Relaxed point defects in Sr2IrAl (R3m)

Each is one defect in a periodic cell, named by the atoms that it adds and removes. Nearby atoms may have rearranged, and its site needn't be the most stable one. Unless it was free, the lattice is the bulk crystal's, which may come from another functional.

One Sr vacancy (Al12Ir12Sr23, net moment 0.7 μB), relaxed in r2SCAN+rVV10:
47
Lattice="-8.5302 2.4625 -8.2873 -2.1326 -8.6186 -8.2873 -25.5907 14.7748 0" pbc="T T T"
Sr -17.04 -2.451 -16.51
Al -14.944 -1.24 -14.373
Ir -17.037 0.09 -14.352
Al -21.394 2.423 -14.419
Ir -23.496 3.689 -14.399
Al -27.692 6.174 -14.43
Ir -29.832 7.401 -14.415
Al -34.28 9.758 -14.345
Sr -12.747 -2.479 -12.281
Sr -19.19 1.301 -12.278
Sr -14.918 1.282 -12.281
Sr -25.576 4.921 -12.281
Sr -21.263 4.893 -12.278
Sr -32.06 8.584 -12.282
Sr -27.719 8.634 -12.281
Sr -34.187 12.268 -12.282
Sr -21.293 2.481 -8.294
Sr -27.73 6.153 -8.35
Sr -23.495 6.165 -8.258
Sr -25.601 9.813 -8.258
Sr -21.357 9.832 -8.269
Sr -4.273 -4.951 -8.242
Sr -10.642 -1.196 -8.233
Sr -6.424 -1.225 -8.242
Sr -17.026 2.436 -8.233
Sr -12.754 2.462 -8.233
Sr -19.199 6.199 -8.233
Ir -2.139 -6.074 -6.276
Ir -10.739 1.187 -6.26
Ir -6.33 1.185 -6.276
Ir -17.016 4.951 -6.156
Al -27.716 11.144 -6.153
Al -29.798 14.75 -6.153
Ir -4.274 -2.468 -6.125
Al -14.876 3.711 -6.1
Ir -12.706 4.9 -6.065
Al -21.386 7.405 -6.097
Al -17.019 7.424 -6.1
Ir -23.571 8.553 -6.07
Ir -19.216 8.588 -6.112
Al -23.473 11.02 -6.097
Ir -25.567 12.326 -6.128
Al -8.53 0.163 -6.05
Al -10.521 3.612 -6.05
Sr -14.905 6.169 -3.964
Sr -21.357 9.832 -3.962
Sr -27.7 13.557 -3.992

One Ir vacancy (Al12Ir11Sr24, net moment 0.6 μB), relaxed in r2SCAN+rVV10:
47
Lattice="-8.5302 2.4625 -8.2873 -2.1326 -8.6186 -8.2873 -25.5907 14.7748 0" pbc="T T T"
Sr -23.448 1.237 -16.553
Ir -10.67 -3.708 -14.42
Al -14.921 -1.227 -14.408
Ir -17.057 -0.014 -14.407
Al -21.32 2.466 -14.406
Ir -23.457 3.717 -14.404
Al -27.802 6.111 -14.406
Ir -29.851 7.404 -14.423
Al -34.125 9.847 -14.411
Sr -12.782 -2.462 -12.268
Sr -14.921 1.243 -12.268
Sr -31.994 8.621 -12.277
Sr -34.122 12.306 -12.277
Sr -19.19 1.232 -12.249
Sr -25.6 4.852 -12.249
Sr -21.323 4.927 -12.249
Sr -27.791 8.647 -12.249
Sr -8.469 -4.89 -8.286
Sr -4.262 -4.923 -8.263
Sr -10.664 -1.24 -8.274
Sr -6.395 -1.23 -8.263
Sr -17.057 2.403 -8.286
Sr -12.803 2.466 -8.274
Sr -8.537 2.458 -8.273
Sr -23.462 6.167 -8.271
Sr -19.243 6.188 -8.286
Sr -25.583 9.842 -8.271
Sr -27.732 13.538 -8.28
Ir -4.258 -2.458 -6.128
Al -8.532 -0.013 -6.121
Ir -10.649 1.239 -6.133
Ir -6.414 1.232 -6.133
Al -14.876 3.675 -6.106
Al -10.675 3.698 -6.121
Ir -12.806 4.935 -6.12
Al -21.323 7.405 -6.125
Al -17.051 7.441 -6.106
Ir -23.469 8.613 -6.13
Ir -19.172 8.608 -6.117
Al -27.717 11.076 -6.132
Al -23.441 11.074 -6.125
Ir -25.573 12.308 -6.136
Al -29.857 14.783 -6.132
Sr -8.533 2.461 -3.96
Sr -21.323 9.851 -3.983
Sr -27.74 13.534 -3.967
Sr -14.844 6.205 -3.935

One Al vacancy (Al11Ir12Sr24, net moment 0.5 μB), relaxed in r2SCAN+rVV10:
47
Lattice="-8.5302 2.4625 -8.2873 -2.1326 -8.6186 -8.2873 -25.5907 14.7748 0" pbc="T T T"
Sr -29.844 4.932 -16.561
Sr -10.537 -6.083 -16.363
Ir -10.829 -3.6 -14.415
Al -14.929 -1.232 -14.427
Ir -17.088 -0.064 -14.418
Al -21.306 2.474 -14.42
Ir -23.422 3.721 -14.411
Al -27.729 6.153 -14.401
Ir -29.84 7.406 -14.399
Sr -32.122 8.703 -12.448
Sr -34.115 12.154 -12.448
Sr -12.774 -2.456 -12.305
Sr -19.201 1.228 -12.254
Sr -14.911 1.247 -12.305
Sr -21.332 4.92 -12.254
Sr -25.605 4.923 -12.238
Sr -27.732 8.607 -12.238
Sr -10.662 -1.24 -8.286
Sr -17.08 2.458 -8.281
Sr -12.802 2.467 -8.286
Sr -19.206 6.141 -8.281
Sr -4.236 -4.925 -8.247
Sr -6.383 -1.206 -8.247
Sr -21.331 9.847 -8.247
Sr -23.577 6.236 -8.091
Sr -25.581 9.707 -8.091
Ir -4.269 -2.465 -6.141
Al -8.565 -0.067 -6.125
Ir -6.399 1.041 -6.128
Ir -10.663 1.231 -6.144
Al -14.963 3.691 -6.122
Al -10.738 3.698 -6.125
Ir -17.076 4.916 -6.13
Ir -12.865 4.933 -6.131
Al -21.255 7.394 -6.117
Al -17.081 7.358 -6.122
Ir -19.151 8.636 -6.124
Ir -23.287 8.717 -6.132
Al -27.721 11.139 -6.121
Al -23.417 11.139 -6.117
Ir -25.566 12.317 -6.111
Al -29.805 14.748 -6.121
Sr -8.418 2.527 -4.162
Sr -14.931 6.154 -3.958
Sr -21.325 9.85 -4.007
Sr -27.706 13.554 -3.959
Sr -6.409 3.687 -0.013
